Relaxed structures: Pm-3m ErMg(100) on Pnma Co2Si(001)

4 cells of ErMg(100) on 3 of Co2Si(001), with [010] along [010]; the film is strained by −2.4% and −4.0% in the plane and +4.5% along its normal. The learned potential PET-MAD placed the film on the substrate, for up to three pairs of terminations. DFT then relaxed up to 6 Å on each side of the interface, with the rest of the substrate held and the rest of the film rigid, and the same atoms of each slab alone.

The interface (48 Co, 16 Er, 16 Mg and 24 Si atoms), relaxed in r2SCAN+rVV10:
104
Lattice="3.6593 0 0 0 14.3931 0 0 0 43.2" pbc="T T F"
Co 0.914 1.403 7.299
Co 0.914 6.2 7.299
Co 0.914 10.998 7.299
Si 0.912 3.732 7.452
Si 0.912 8.529 7.452
Si 0.912 13.327 7.452
Co 2.743 0.183 8.215
Co 2.743 4.981 8.215
Co 2.743 9.779 8.215
Co 2.741 2.614 8.569
Co 2.741 7.412 8.569
Co 2.741 12.209 8.569
Si 0.913 1.503 9.483
Si 0.913 6.301 9.483
Si 0.913 11.098 9.483
Co 0.914 3.973 9.746
Co 0.914 8.771 9.746
Co 0.914 13.568 9.746
Co 2.743 0.811 10.586
Co 2.743 5.609 10.586
Co 2.743 10.407 10.586
Si 2.745 3.324 10.868
Si 2.745 8.122 10.868
Si 2.745 12.92 10.868
Co 0.915 2.221 11.685
Co 0.915 7.018 11.685
Co 0.915 11.816 11.685
Co 0.914 4.617 12.117
Co 0.914 9.415 12.117
Co 0.914 14.213 12.117
Si 2.744 0.953 12.884
Si 2.744 5.751 12.884
Si 2.744 10.549 12.884
Co 2.744 3.225 13.169
Co 2.744 8.023 13.169
Co 2.744 12.82 13.169
Co 0.915 1.573 14.075
Co 0.915 6.37 14.075
Co 0.915 11.168 14.075
Si 0.915 3.844 14.361
Si 0.915 8.642 14.361
Si 0.915 13.44 14.361
Co 2.744 0.196 15.136
Co 2.744 9.789 15.132
Co 2.744 4.998 15.17
Co 2.744 2.611 15.593
Co 2.744 7.387 15.58
Co 2.744 12.198 15.58
Si 0.915 1.471 16.378
Si 0.915 6.256 16.405
Si 0.915 11.064 16.366
Co 0.915 13.552 16.642
Co 0.915 3.985 16.696
Co 0.915 8.776 16.659
Co 2.744 0.831 17.483
Co 2.744 10.422 17.494
Co 2.744 5.653 17.604
Si 2.744 8.085 17.785
Si 2.744 3.357 17.889
Si 2.745 12.951 17.909
Co 0.915 2.173 18.714
Co 0.915 11.802 18.687
Co 0.915 7.022 18.79
Co 0.915 14.18 19.008
Co 0.915 9.449 19.061
Co 0.915 4.617 19.16
Si 2.745 0.93 19.69
Si 2.745 10.676 19.684
Si 2.744 5.828 19.938
Co 2.745 8.341 20.032
Co 2.745 3.099 20.166
Co 2.745 12.92 20.307
Er 0.915 0.406 21.729
Er 0.915 7.506 21.659
Er 0.915 11.287 21.697
Er 0.915 4.064 21.767
Mg 2.745 13.019 23.695
Mg 2.745 2.232 23.769
Mg 2.745 5.83 23.835
Mg 2.745 9.393 23.757
Er 0.915 0.414 25.71
Er 0.915 11.219 25.706
Er 0.915 4.009 25.761
Er 0.915 7.631 25.76
Mg 2.744 2.22 27.675
Mg 2.744 5.819 27.675
Mg 2.744 9.417 27.675
Mg 2.744 13.015 27.675
Er 0.915 0.421 29.634
Er 0.915 4.02 29.634
Er 0.915 7.618 29.634
Er 0.915 11.216 29.634
Mg 2.746 2.22 31.638
Mg 2.746 5.818 31.638
Mg 2.746 9.416 31.638
Mg 2.746 13.015 31.638
Er 0.914 0.422 33.668
Er 0.914 4.02 33.668
Er 0.914 7.619 33.668
Er 0.914 11.217 33.668
Mg 2.745 2.222 35.741
Mg 2.745 5.82 35.741
Mg 2.745 9.418 35.741
Mg 2.745 13.017 35.741

The strained slab of Pm-3m ErMg(100) alone (16 Er and 16 Mg atoms), relaxed in r2SCAN+rVV10:
32
Lattice="3.6593 0 0 0 14.3931 0 0 0 28" pbc="T T F"
Er 0.917 0.44 7.178
Er 0.917 4.038 7.178
Er 0.917 7.637 7.178
Er 0.917 11.235 7.178
Mg 2.747 2.239 9.063
Mg 2.747 5.837 9.063
Mg 2.747 9.436 9.063
Mg 2.747 13.034 9.063
Er 0.918 0.44 11.004
Er 0.918 4.038 11.004
Er 0.918 7.636 11.004
Er 0.918 11.235 11.004
Mg 2.747 2.239 12.962
Mg 2.747 5.837 12.962
Mg 2.747 9.435 12.962
Mg 2.747 13.033 12.962
Er 0.918 0.439 14.921
Er 0.918 4.038 14.921
Er 0.918 7.636 14.921
Er 0.918 11.234 14.921
Mg 2.749 2.238 16.925
Mg 2.749 5.836 16.925
Mg 2.749 9.435 16.925
Mg 2.749 13.033 16.925
Er 0.917 0.44 18.955
Er 0.917 4.038 18.955
Er 0.917 7.637 18.955
Er 0.917 11.235 18.955
Mg 2.748 2.24 21.028
Mg 2.748 5.838 21.028
Mg 2.748 9.437 21.028
Mg 2.748 13.035 21.028

The interface (48 Co, 16 Er, 16 Mg and 24 Si atoms), relaxed in r2SCAN+rVV10:
104
Lattice="3.6593 0 0 0 14.3931 0 0 0 43.2" pbc="T T F"
Co 0.914 1.403 7.619
Co 0.914 6.2 7.619
Co 0.914 10.998 7.619
Si 0.912 3.732 7.771
Si 0.912 8.529 7.771
Si 0.912 13.327 7.771
Co 2.743 0.183 8.534
Co 2.743 4.981 8.534
Co 2.743 9.779 8.534
Co 2.741 2.614 8.889
Co 2.741 7.412 8.889
Co 2.741 12.209 8.889
Si 0.913 1.503 9.803
Si 0.913 6.301 9.803
Si 0.913 11.098 9.803
Co 0.914 3.973 10.065
Co 0.914 8.771 10.065
Co 0.914 13.568 10.065
Co 2.743 0.811 10.905
Co 2.743 5.609 10.905
Co 2.743 10.407 10.905
Si 2.745 3.324 11.188
Si 2.745 8.122 11.188
Si 2.745 12.92 11.188
Co 0.915 2.221 12.004
Co 0.915 7.018 12.004
Co 0.915 11.816 12.004
Co 0.914 4.617 12.437
Co 0.914 9.415 12.437
Co 0.914 14.213 12.437
Si 2.744 0.953 13.203
Si 2.744 5.751 13.203
Si 2.744 10.549 13.203
Co 2.744 3.225 13.489
Co 2.744 8.023 13.489
Co 2.744 12.82 13.489
Co 0.915 1.573 14.394
Co 0.915 6.37 14.394
Co 0.915 11.168 14.394
Si 0.915 3.844 14.68
Si 0.915 8.642 14.68
Si 0.915 13.44 14.68
Co 2.744 0.203 15.459
Co 2.744 5.004 15.471
Co 2.744 9.798 15.466
Co 2.745 2.609 15.897
Co 2.745 7.401 15.904
Co 2.745 12.198 15.898
Si 0.915 1.477 16.703
Si 0.915 6.268 16.707
Si 0.915 11.065 16.704
Co 0.915 3.985 16.985
Co 0.915 8.786 16.996
Co 0.915 13.571 16.962
Co 2.745 0.837 17.822
Co 2.745 5.639 17.866
Co 2.745 10.437 17.852
Si 2.745 3.331 18.166
Si 2.745 8.124 18.152
Si 2.745 12.932 18.179
Co 0.915 2.181 19.033
Co 0.915 6.995 19.031
Co 0.915 11.788 19.027
Co 0.915 14.195 19.312
Co 0.915 4.605 19.377
Co 0.915 9.406 19.439
Si 2.745 1.005 20.073
Si 2.745 10.605 20.091
Si 2.745 5.784 20.152
Co 2.745 8.171 20.431
Co 2.745 3.224 20.455
Co 2.745 12.973 20.502
Mg 0.915 7.153 21.709
Mg 0.915 11.611 21.689
Mg 0.915 0.181 21.816
Mg 0.915 4.135 21.878
Er 2.745 9.333 23.069
Er 2.745 2.196 23.539
Er 2.745 12.965 23.826
Er 2.745 5.764 23.855
Mg 0.915 10.968 25.437
Mg 0.915 7.75 25.472
Mg 0.915 0.465 25.579
Mg 0.915 3.879 25.604
Er 2.745 2.168 27.509
Er 2.745 5.767 27.509
Er 2.745 9.365 27.509
Er 2.745 12.963 27.509
Mg 0.915 0.369 29.468
Mg 0.915 3.968 29.468
Mg 0.915 7.566 29.468
Mg 0.915 11.164 29.468
Er 2.74 2.17 31.479
Er 2.74 5.768 31.479
Er 2.74 9.367 31.479
Er 2.74 12.965 31.479
Mg 0.915 0.373 33.494
Mg 0.915 3.971 33.494
Mg 0.915 7.569 33.494
Mg 0.915 11.168 33.494
Er 2.743 2.171 35.455
Er 2.743 5.77 35.455
Er 2.743 9.368 35.455
Er 2.743 12.966 35.455

The strained slab of Pm-3m ErMg(100) alone (16 Er and 16 Mg atoms), relaxed in r2SCAN+rVV10:
32
Lattice="3.6593 0 0 0 14.3931 0 0 0 28" pbc="T T F"
Mg 0.917 0.415 7.027
Mg 0.916 4.019 7.031
Mg 0.916 7.612 7.035
Mg 0.917 11.2 7.032
Er 2.747 2.213 9.093
Er 2.745 5.811 9.101
Er 2.746 9.41 9.104
Er 2.747 13.009 9.093
Mg 0.916 0.414 11.097
Mg 0.916 4.01 11.099
Mg 0.916 7.609 11.101
Mg 0.916 11.212 11.099
Er 2.745 2.213 13.09
Er 2.745 5.811 13.09
Er 2.745 9.409 13.09
Er 2.745 13.007 13.09
Mg 0.916 0.413 15.049
Mg 0.916 4.012 15.049
Mg 0.916 7.61 15.049
Mg 0.916 11.208 15.049
Er 2.74 2.214 17.06
Er 2.74 5.812 17.06
Er 2.74 9.411 17.06
Er 2.74 13.009 17.06
Mg 0.916 0.417 19.075
Mg 0.916 4.015 19.075
Mg 0.916 7.614 19.075
Mg 0.916 11.212 19.075
Er 2.743 2.216 21.036
Er 2.743 5.814 21.036
Er 2.743 9.412 21.036
Er 2.743 13.01 21.036
